Relaxed structures: amorphous Sb6Se58Te36

A learned potential made each cell by melting and quenching, and DFT then relaxed it at 0 K.

A cell of the glass, with its volume free (Sb6Se58Te36), relaxed in r2SCAN+rVV10:
100
Lattice="14.9149 0 0 0 14.9149 0 0 0 14.9149" pbc="T T T"
Se 9.427 12.03 0.241
Se 11.162 3.088 0.256
Se 6.781 6.657 0.591
Se 13.432 5.5 0.849
Se 10.58 7.827 0.8
Te 3.201 9.627 0.932
Se 7.76 1.028 0.977
Se 12.942 7.782 1.032
Se 2.613 14.034 1.019
Se 11.505 12.866 1.07
Te 0.064 10.959 1.198
Te 10.223 1.241 1.626
Te 2.742 6.974 1.706
Se 13.96 14.91 1.992
Te 4.494 0.983 2.101
Te 7.772 12.773 2.06
Se 12.563 11.117 2.224
Se 0.857 3.244 2.574
Se 13.766 2.124 2.99
Te 9.11 4.025 2.969
Te 6.007 6.764 2.97
Te 4.757 10.641 3.083
Se 5.978 2.803 3.509
Se 7.895 10.641 3.479
Se 11.452 4.999 3.613
Se 1.056 11.442 3.575
Sb 1.026 14.07 3.563
Te 4.215 4.597 3.741
Se 1.786 7.251 4.057
Se 13.25 8.614 4.117
Se 14.398 6.544 4.233
Se 4.733 13.966 4.247
Se 10.221 10.758 4.284
Se 7.984 5.905 4.424
Te 2.232 2.147 4.513
Se 11.267 14.106 4.618
Se 8.23 0.195 4.94
Se 4.012 9.42 5.1
Se 11.695 1.099 5.743
Te 9.118 2.333 5.757
Te 10.895 6.015 5.9
Se 14.688 14.175 5.989
Se 10.573 12.207 6.063
Se 13.474 9.688 6.209
Te 1.175 10.012 6.215
Te 5.668 0.241 6.258
Se 0.39 2.506 6.338
Te 7.729 8.976 6.392
Se 1.185 4.701 6.849
Se 4.992 6.45 6.775
Te 2.044 13.346 6.918
Te 7.067 11.645 7.053
Se 3.234 0.595 7.485
Se 12.167 4.452 7.497
Sb 13.981 6.385 7.487
Se 1.825 7.938 7.577
Te 4.764 4.211 7.939
Te 4.618 11.192 8.152
Se 9.018 2.532 8.489
Sb 6.294 7.875 8.567
Se 13.197 1.619 8.77
Se 8.076 5.99 8.775
Se 11.225 8.234 8.754
Se 9.727 10.076 8.769
Te 2.324 4.694 9.188
Se 14.397 11.436 9.253
Te 12.419 13.187 9.291
Se 1.324 12.807 9.48
Te 10.358 0.795 9.624
Te 5.971 0.374 9.734
Se 14.381 6.234 10.094
Te 0.939 8.362 10.269
Se 8.142 14.146 10.354
Se 10.499 6.934 10.582
Te 14.684 2.212 10.696
Sb 6.804 4.784 10.725
Te 10.674 11.597 10.66
Se 5.024 11.656 10.676
Se 4.625 6.312 10.913
Te 2.641 0.938 11.599
Se 3.614 9.993 11.625
Se 12.025 7.691 12.22
Te 5.283 1.642 12.261
Se 8.471 2.398 12.444
Se 13.791 0.815 12.587
Se 0.903 12.82 12.554
Te 11.315 1.975 12.662
Se 8.217 5.9 12.67
Te 4.806 8.049 12.817
Se 0.552 8.761 12.958
Te 14.105 10.874 13.092
Sb 7.946 0.012 13.305
Te 13.944 4.968 13.313
Se 10.64 14.572 13.337
Se 1.504 4.481 13.411
Te 10.616 9.289 13.62
Te 3.01 12.502 13.945
Sb 1.756 1.948 14.176
Te 7.514 4.137 14.395
Se 4.162 2.71 14.817

A cell of the glass, with its volume free (Sb6Se58Te36), relaxed in r2SCAN+rVV10:
100
Lattice="14.8989 0 0 0 14.8989 0 0 0 14.8989" pbc="T T T"
Te 1.261 8.09 0.048
Te 2.93 13.066 0.279
Sb 8.154 0.344 0.548
Te 7.09 11.72 0.89
Se 9.133 5.995 1.049
Se 14.864 5.988 1.012
Sb 11.702 6.429 1.018
Se 13.557 1.228 1.09
Se 9.299 10.38 1.099
Se 2.451 1.043 1.289
Te 4.727 2.047 1.86
Se 5.963 5.379 1.879
Se 9.112 2.321 1.997
Se 6.076 14.76 2.142
Te 13.364 10.272 2.213
Se 10.639 11.952 2.235
Se 0.904 9.147 2.32
Sb 3.744 6.536 2.529
Se 12.998 14.447 2.718
Te 0.079 12.861 2.841
Se 2.228 4.409 2.939
Se 12.037 4.787 3.033
Te 7.789 8.606 3.132
Se 3.702 12.526 3.313
Se 9.358 0.746 3.799
Se 6.977 10.973 3.796
Se 12.262 6.827 4.221
Te 1.879 14.626 4.347
Te 3.634 2.988 4.527
Te 9.743 11.937 4.732
Se 14.821 1.574 4.788
Se 5.092 6.734 4.756
Te 8.514 4.403 4.851
Se 9.251 7.915 4.893
Te 11.485 1.5 4.95
Se 14.499 7.067 4.959
Te 3.976 10.766 5.096
Te 13.141 10.144 5.234
Se 12.25 12.522 5.294
Se 6.954 2.52 5.618
Se 1.433 11.024 5.736
Te 1.095 3.444 6.066
Te 3.218 7.666 6.228
Se 1.303 13.185 6.544
Te 10.499 3.595 6.587
Sb 6.454 13.047 6.635
Se 4.442 0.958 7.066
Se 13.854 6.36 7.179
Se 7.795 10.812 7.203
Te 7.677 5.96 7.524
Te 5.865 3.675 7.676
Se 2.769 5.708 7.914
Te 10.255 14.084 7.948
Te 11.268 10.164 8.065
Se 7.821 14.767 8.135
Se 1.38 2.212 8.336
Se 4.649 12.289 8.327
Te 0.81 7.274 8.617
Se 12.691 1.982 8.78
Te 3.975 14.637 9.217
Se 1.716 11.035 9.436
Se 14.6 3.261 9.533
Se 10.607 12.215 9.641
Te 7.781 10.499 9.713
Se 5.954 8.712 9.774
Te 13.158 9.511 9.935
Se 7.278 6.757 10.01
Se 12.251 6.008 10.148
Se 10.396 4.559 10.211
Se 14.506 11.688 10.197
Se 7.455 3.071 10.364
Se 11.33 2.401 10.642
Se 3.628 2.478 10.887
Se 2.469 9.405 10.962
Te 6.439 14.447 10.966
Te 5.3 4.441 11.075
Te 4.438 10.389 12.315
Se 2.78 5.748 12.388
Te 12.6 14.469 12.418
Se 1.037 0.955 12.542
Sb 12.759 6.934 12.547
Se 8.586 13.748 12.499
Se 4.556 13.75 12.538
Te 8.702 3.058 12.671
Se 10.705 8.402 13.125
Te 3.412 1.384 13.247
Se 7.741 11.677 13.198
Te 11.6 12.029 13.246
Te 4.956 7.394 13.436
Sb 8.699 6.672 13.468
Te 0.515 13.416 13.74
Se 11.912 4.826 13.809
Se 6.773 2.054 14.049
Te 13.885 10.663 14
Te 0.032 4.146 14.147
Se 2.65 4.297 14.214
Se 7.207 8.656 14.206
Se 11.868 1.066 14.405
Se 5.922 5.152 14.381
Se 3.392 10.522 14.642

A cell of the glass, with its volume free (Sb6Se58Te36), relaxed in r2SCAN+rVV10:
100
Lattice="14.8361 0 0 0 14.8361 0 0 0 14.8361" pbc="T T T"
Te 13.751 4.382 0.144
Se 2.979 3.092 0.504
Se 2.909 8.545 0.506
Se 12.556 8.51 0.642
Te 0.098 1.153 0.687
Se 1.274 6.854 0.748
Sb 5.199 0.739 0.937
Te 9.63 3.854 1.115
Se 8.83 10.175 1.053
Te 1.536 13.619 1.106
Sb 5.119 4.423 1.248
Se 7.386 14.053 1.212
Se 9.051 7.818 1.293
Se 1.81 10.275 1.581
Se 13.282 11.72 1.844
Se 6.869 7.25 1.982
Se 10.847 2.009 2.349
Se 11.502 13.126 2.376
Se 6.301 2.48 2.505
Sb 1.672 4.128 2.576
Se 13.556 7.751 2.67
Se 4.918 11.926 3.127
Se 0.209 12.715 3.101
Te 8.352 11.242 3.33
Se 3.804 5.345 3.37
Te 12.652 3.932 3.739
Se 9.044 0.509 3.833
Se 1.852 1.915 4.027
Te 14.176 1.381 4.143
Te 1.425 9.136 4.056
Se 5.099 14.055 4.093
Se 12.061 8.592 4.205
Se 10.674 11.859 4.205
Se 7.093 7.899 4.259
Se 3.961 8.743 4.322
Te 10.531 6.249 4.391
Se 8.649 4.261 4.601
Te 14.691 5.565 4.903
Se 4.602 10.782 5.222
Se 10.725 0.402 5.42
Te 7.321 13.83 5.391
Sb 6.75 5.629 5.652
Te 4.392 2.158 6.022
Te 1.635 12.711 6.141
Se 14.214 1.379 6.727
Se 10.437 2.351 6.827
Se 1.268 8.515 6.855
Te 6.885 1.752 7.042
Se 2.508 6.526 6.983
Se 7.821 9.234 7.048
Te 11.004 6.233 7.138
Te 14.014 13.546 7.063
Te 13.676 5.058 7.413
Te 10.469 9.732 7.437
Te 13.504 10.368 7.383
Se 9.786 12.241 7.37
Se 8.011 6.946 7.604
Se 3.35 13.448 7.91
Sb 2.654 1.228 8.241
Se 7.145 4.073 8.365
Te 4.601 7.525 8.43
Se 11.504 1.454 8.7
Se 8.391 12.663 9.226
Te 4.833 4.862 9.293
Se 5.135 11.008 9.302
Se 0.87 3.451 9.394
Se 1.847 9.119 9.604
Te 1.761 5.749 9.801
Se 4.717 1.431 9.872
Se 9.824 4.696 9.87
Te 6.688 9.231 10.045
Te 14.343 10.258 9.993
Se 9.687 1.207 10.209
Te 13.038 7.169 10.249
Te 12.303 4.501 10.528
Se 1.157 0.012 10.687
Se 9.846 13.757 10.738
Te 2.776 12.96 10.762
Te 10.697 10.553 11.527
Se 8.645 4.013 11.881
Te 3.527 2.213 12.012
Te 11.024 7.941 12.107
Se 2.366 9.062 12.132
Te 13.887 13.029 12.158
Se 12.665 0.431 12.428
Se 1.639 5.588 12.478
Se 6.997 12.556 12.49
Se 5.87 8.853 12.555
Se 0.187 3.774 12.718
Te 5.722 6.392 12.951
Se 0.365 9.796 13.074
Te 5.975 2.123 13.347
Se 8.19 5.828 13.34
Se 3.26 13.672 13.269
Se 12.12 11.62 13.401
Te 11.215 4.072 13.65
Sb 14.229 7.389 13.761
Te 5.075 11.962 13.923
Te 8.618 14.177 13.9
Se 12.552 0.578 14.765

A cell of the glass, with its volume free (Sb6Se58Te36), relaxed in r2SCAN+rVV10:
100
Lattice="14.8224 0 0 0 14.8224 0 0 0 14.8224" pbc="T T T"
Te 14.659 9.21 0.167
Te 2.036 0.87 0.358
Se 11.939 3.095 0.532
Te 2.847 4.494 0.643
Te 3.33 7.265 0.634
Se 0.315 5.371 0.74
Se 5.781 7.57 1.117
Te 10.809 10.336 1.078
Se 13.805 12.851 1.218
Se 5.301 11.656 1.318
Se 8.489 4.511 1.506
Se 11.794 6.42 1.596
Se 10.566 14.23 1.727
Te 8.251 1.029 1.755
Se 5.73 2.198 1.857
Te 9.436 6.874 2.006
Se 0.221 10.956 1.976
Te 0.442 14.622 2.345
Te 7.334 12.323 2.682
Se 8.658 10.296 3.042
Te 14.197 7.9 3.429
Sb 3.321 11.777 3.382
Se 5.749 8.205 3.509
Sb 13.752 5.066 3.625
Te 11.561 1.712 3.834
Se 4.083 14.206 3.983
Te 2.094 2.415 4.247
Se 1.729 8.515 4.205
Te 4.291 6.416 4.448
Se 6.207 4.626 4.616
Se 1.355 4.801 4.57
Se 11.995 11.646 4.56
Te 10.334 3.997 4.731
Te 6.57 1.537 5.255
Se 4.797 10.839 5.33
Se 1.011 12.152 5.267
Te 9.032 7.243 5.538
Se 12.32 5.152 5.91
Se 12.922 13.398 5.859
Te 10.948 0.189 6.113
Se 7.271 14.15 6.198
Te 11.281 9.969 6.32
Sb 4.773 13.218 6.383
Se 1.424 1.529 6.636
Te 1.494 10.103 6.596
Se 13.94 8.494 6.708
Te 8.639 11.071 6.652
Te 7.428 5.322 6.76
Sb 13.128 2.636 7.352
Se 5.509 2.714 7.435
Se 4.676 6.586 7.545
Se 2.242 6.915 7.86
Te 2.09 3.537 8.011
Se 9.665 7.477 7.995
Se 1.765 12.294 8.36
Se 14.569 4.565 8.45
Te 7.606 9.262 8.461
Se 9.767 12.62 8.621
Se 10.969 3.71 8.66
Se 5.926 11.515 8.766
Se 13.505 7.896 8.926
Se 5.831 1.165 9.15
Se 3.811 14.748 9.112
Se 9.505 1.936 9.171
Se 13.407 0.716 9.326
Se 2.229 8.548 9.555
Se 11.987 9.444 9.847
Se 5.265 6.786 9.878
Se 13.372 11.337 10.094
Sb 7.591 13.002 10.053
Se 2.198 0.881 10.546
Se 2.443 11.674 10.55
Se 7.854 4.324 10.942
Te 5.33 4.447 10.878
Te 13.07 2.481 11.047
Te 11.126 13.671 11.067
Te 11.25 5.781 11.396
Se 2.387 7.325 11.532
Te 9.993 1.221 11.638
Te 8.449 6.856 11.588
Se 8.614 11.157 11.631
Se 0.056 7.183 12.137
Sb 1.872 13.698 12.214
Te 5.177 9.546 12.292
Se 13.664 11.763 12.379
Se 4.378 13.219 12.687
Se 14.053 1.236 12.989
Se 6.118 7.316 13.004
Se 0.789 10.542 13.024
Se 4.574 1.901 13.134
Te 14.667 4.864 13.091
Se 11.729 7.404 13.353
Se 6.999 11.008 13.355
Te 9.43 8.427 13.823
Se 7.784 0.159 14.241
Te 9.845 4.049 14.224
Se 12.18 0.861 14.637
Te 5.675 3.712 14.626
Te 9.697 12.625 14.75
Te 4.836 14.673 14.81

A cell of the glass, with its volume free (Sb6Se58Te36), relaxed in r2SCAN+rVV10:
100
Lattice="14.8565 0 0 0 14.8565 0 0 0 14.8565" pbc="T T T"
Se 12.769 10.419 0.011
Te 12.95 4.744 0.078
Te 9.04 6.526 0.077
Sb 3.311 14.115 0.416
Se 8.539 2.64 0.492
Te 14.455 8.648 0.496
Se 3.814 10.488 0.609
Se 0.973 13.041 0.624
Se 6.137 10.918 1.079
Se 13.923 2.617 1.25
Te 1.61 3.02 1.519
Te 5.64 6.986 1.639
Se 4.744 3.398 1.7
Te 9.73 9.436 1.843
Te 11.585 13.321 1.753
Te 11.122 5.302 2.083
Se 6.064 12.886 2.275
Se 9.652 3.18 2.488
Se 9.607 11.953 2.553
Te 2.399 10.684 2.74
Te 0.122 14.141 2.864
Se 5.281 1.564 3.022
Se 13.454 12.024 3.017
Se 4.313 5.359 3.107
Te 3.104 0.114 3.33
Se 13.178 8.72 3.478
Te 14.249 6.258 3.872
Se 8.343 6.25 4.013
Se 10.9 8.631 4.074
Te 4.192 9.182 4.269
Se 12.561 2.593 4.384
Te 1.328 3.937 4.46
Se 6.472 12.1 4.524
Se 7.681 8.447 4.63
Sb 6.643 4.605 5.196
Se 8.207 13.514 5.168
Se 14.651 2.086 5.334
Se 0.595 9.815 5.5
Te 1.197 7.254 5.765
Se 11.965 12.185 5.82
Se 11.424 3.947 5.935
Te 14.515 12.734 6.109
Te 9.454 2.199 6.284
Se 7.065 0.335 6.4
Se 4.426 2.664 6.52
Se 5.282 6.429 6.516
Te 3.211 13.72 6.61
Te 3.006 10.1 6.651
Se 2.578 1.288 7.103
Te 7.243 8.011 7.113
Se 8.099 4.047 7.354
Te 10.91 7.485 7.45
Se 11.019 12.93 7.79
Te 5.702 10.948 8.041
Se 0.089 7.028 8.101
Te 13.159 8.875 8.146
Se 12.616 1.76 8.45
Se 14.691 12.042 8.568
Se 14.154 3.515 8.79
Sb 5.015 3.862 8.817
Te 7.664 13.96 8.883
Te 4.249 13.079 9.231
Se 11.228 11.209 9.404
Se 2.613 4.507 9.505
Se 9.104 10.149 9.499
Se 0.338 14.113 9.576
Se 5.104 1.483 9.917
Se 10.475 4.744 9.945
Te 9.786 7.411 9.961
Te 9.219 0.963 10.101
Se 13.162 0.266 10.197
Se 2.314 9.953 10.25
Te 6.166 9.416 10.428
Sb 1.796 2.288 10.596
Te 3.718 7.897 10.665
Sb 13.136 4.062 11.164
Se 13.584 6.637 11.206
Te 7.467 2.759 11.372
Te 7.956 12.543 11.513
Te 3.908 11.505 11.943
Se 9.605 4.091 12.027
Se 3.972 1.852 12.061
Se 5.849 5.716 12.146
Te 1.081 6.64 12.362
Se 0.588 3.551 12.489
Se 13.151 12.979 12.579
Se 2.162 13.124 12.737
Se 5.939 13.378 12.667
Sb 11.189 9.615 12.876
Se 0.863 9.09 13.131
Se 10.961 12.581 13.146
Se 11.547 1.482 13.222
Te 7.196 7.918 13.161
Se 11.071 6.93 13.43
Se 3.965 5.259 13.574
Se 8.814 10.15 13.84
Te 13.632 0.244 14.044
Se 2.349 1.486 14.305
Te 9.575 0.437 14.496
Se 3.783 7.28 14.759

A cell of the glass, with its volume free (Sb6Se58Te36), relaxed in r2SCAN+rVV10:
100
Lattice="14.8321 0 0 0 14.8321 0 0 0 14.8321" pbc="T T T"
Te 12.545 2.053 0.021
Se 14.378 3.792 0.187
Se 6.083 8.96 0.347
Se 13.602 13.465 0.271
Te 10.024 3.952 0.36
Te 12.006 9.011 0.643
Se 6.099 5.594 0.701
Se 13.246 5.906 0.665
Te 3.258 1.103 0.99
Te 3.636 12.594 1.106
Te 10.248 13.194 1.117
Se 14.32 9.878 1.291
Se 2.053 6.414 1.629
Se 2.907 10.222 1.777
Se 7.85 13.17 2.05
Se 0.179 13.647 2.24
Se 11.624 1.804 2.358
Te 14.567 6.637 2.732
Te 5.158 9.283 2.702
Te 3.714 3.614 2.836
Te 7.643 3.899 3.073
Te 11.223 8.409 3.228
Te 5.799 1.718 3.341
Se 8.936 9.612 3.387
Se 11.606 11.909 3.463
Se 4.479 13.166 3.528
Sb 11.508 4.339 3.959
Sb 12.994 14 3.974
Se 8.137 14.502 4.057
Se 4.546 5.692 4.344
Te 7.627 7.619 4.301
Se 9.393 2.911 4.727
Te 2.24 13.315 4.789
Se 1.953 9.801 4.94
Te 13.164 10.264 5.049
Se 2.266 1.034 5.085
Se 13.328 2.968 5.237
Se 2.421 5.999 5.437
Se 7.433 12.899 5.664
Se 11.303 6.292 5.817
Se 4.151 9.362 5.756
Se 14.106 12.635 5.939
Se 10.794 0.205 6.165
Te 6.475 4.653 6.164
Te 4.517 1.136 6.388
Te 8.665 8.714 6.783
Te 0.52 9.357 7.035
Te 14.588 6.42 7.142
Te 4.894 11.251 7.283
Se 13.538 3.766 7.417
Sb 2.674 4.228 7.397
Se 10.314 11.418 7.486
Sb 8.905 13.71 7.717
Te 12.725 14.689 7.724
Te 8.574 3.042 7.878
Se 7.048 1.006 8.095
Se 4.986 5.174 8.161
Te 10.829 5.458 8.158
Se 8.597 6.976 8.536
Se 1.379 0.14 8.59
Sb 12.517 11.351 8.836
Se 3.494 1.051 8.856
Se 12.265 8.71 8.894
Se 1.511 5.986 8.968
Se 11.862 1.736 9.331
Se 1.249 12.708 9.282
Se 3.915 10.25 9.414
Se 7.791 12.21 9.738
Te 5.213 8.104 9.823
Se 0.653 9.411 10.345
Se 10.471 0.301 10.573
Te 8.485 3.81 10.633
Se 0.179 2.502 10.752
Se 13.906 4.594 10.85
Te 6.039 2.737 11.155
Te 11.698 8.104 11.24
Se 8.562 9.45 11.313
Se 11.705 11.565 11.32
Se 4.442 13.785 11.475
Se 11.737 3.89 11.58
Te 6.969 13.661 11.595
Se 4.725 4.86 11.711
Se 12.178 13.823 11.672
Te 1.028 13.078 11.814
Se 6.516 8.426 11.972
Te 2.211 2.35 12.267
Te 14.516 8.421 12.324
Te 3.284 11.799 12.742
Se 1.399 6.416 12.762
Se 11.094 5.552 13.125
Te 9.177 10.709 13.511
Se 9.817 0.088 13.893
Te 8.134 5.708 13.973
Se 1.309 0.78 14.12
Se 5.007 1.906 14.058
Sb 4.121 4.367 14.255
Se 14.487 11.378 14.334
Te 6.625 11.375 14.378
Se 2.366 7.67 14.496
Se 8.51 1.849 14.576
